Relaxed structures: YOI on HfSe3

In the stack, the two sheets are strained by up to about 3% to share a cell.

The stack (Hf10I12O12Se30Y12), relaxed in r2SCAN+rVV10:
76
Lattice="8.9884 0 0 3.4325 10.7372 0 0 0 29.8577" pbc="T T F"
Se 1.137 0.019 6.955
Se 2.542 1.917 6.954
Se 7.215 2.168 6.954
Se 8.621 4.066 6.954
Se 4.307 4.315 6.954
Se 5.711 6.214 6.954
Se 10.385 6.463 6.954
Se 2.803 8.36 6.954
Se 7.477 8.61 6.954
Se 8.883 10.508 6.954
Hf 9.373 2.043 8.595
Hf 6.464 4.191 8.596
Hf 3.555 6.338 8.595
Hf 9.635 8.486 8.596
Hf 6.726 10.632 8.596
Se 4.876 2.042 9.564
Se 1.971 4.192 9.567
Se 8.049 6.337 9.571
Se 5.142 8.484 9.568
Se 11.221 10.634 9.563
Se 1.84 0.968 10.592
Se 7.92 3.117 10.592
Se 5.009 5.266 10.591
Se 11.089 7.411 10.59
Se 8.179 9.56 10.591
Hf 6.333 0.97 11.555
Hf 3.42 3.113 11.56
Hf 9.503 5.261 11.566
Hf 6.598 7.414 11.567
Hf 3.689 9.564 11.56
Se 8.482 0.842 13.224
Se 4.186 1.098 13.226
Se 5.586 3.001 13.156
Se 1.267 3.237 13.203
Se 2.672 5.136 13.212
Se 7.342 5.392 13.225
Se 8.761 7.281 13.209
Se 4.436 7.539 13.195
Se 5.843 9.437 13.213
Se 10.512 9.679 13.167
I 2.089 1.067 16.903
I 5.664 2.85 16.944
I 9.23 4.649 16.908
I 3.81 6.428 16.933
I 7.373 8.224 16.909
I 10.952 10.011 16.944
Y 4.804 0.17 18.814
Y 8.375 1.959 18.814
Y 2.952 3.75 18.813
Y 6.522 5.54 18.813
Y 10.089 7.327 18.813
Y 4.67 9.118 18.813
O 0.313 0.171 19.859
O 6.589 1.065 19.869
O 3.877 1.959 19.858
O 1.169 2.856 19.866
O 7.449 3.75 19.857
O 4.737 4.645 19.869
O 2.026 5.538 19.858
O 8.305 6.435 19.866
O 5.597 7.329 19.858
O 2.886 8.223 19.869
O 9.162 9.117 19.856
O 6.453 10.014 19.866
Y 2.095 1.065 20.913
Y 5.663 2.855 20.91
Y 9.231 4.644 20.912
Y 3.811 6.434 20.911
Y 7.379 8.223 20.912
Y 10.947 10.012 20.911
I 4.803 0.17 22.803
I 8.371 1.959 22.803
I 2.951 3.749 22.803
I 6.52 5.538 22.803
I 10.088 7.328 22.803
I 4.668 9.117 22.803
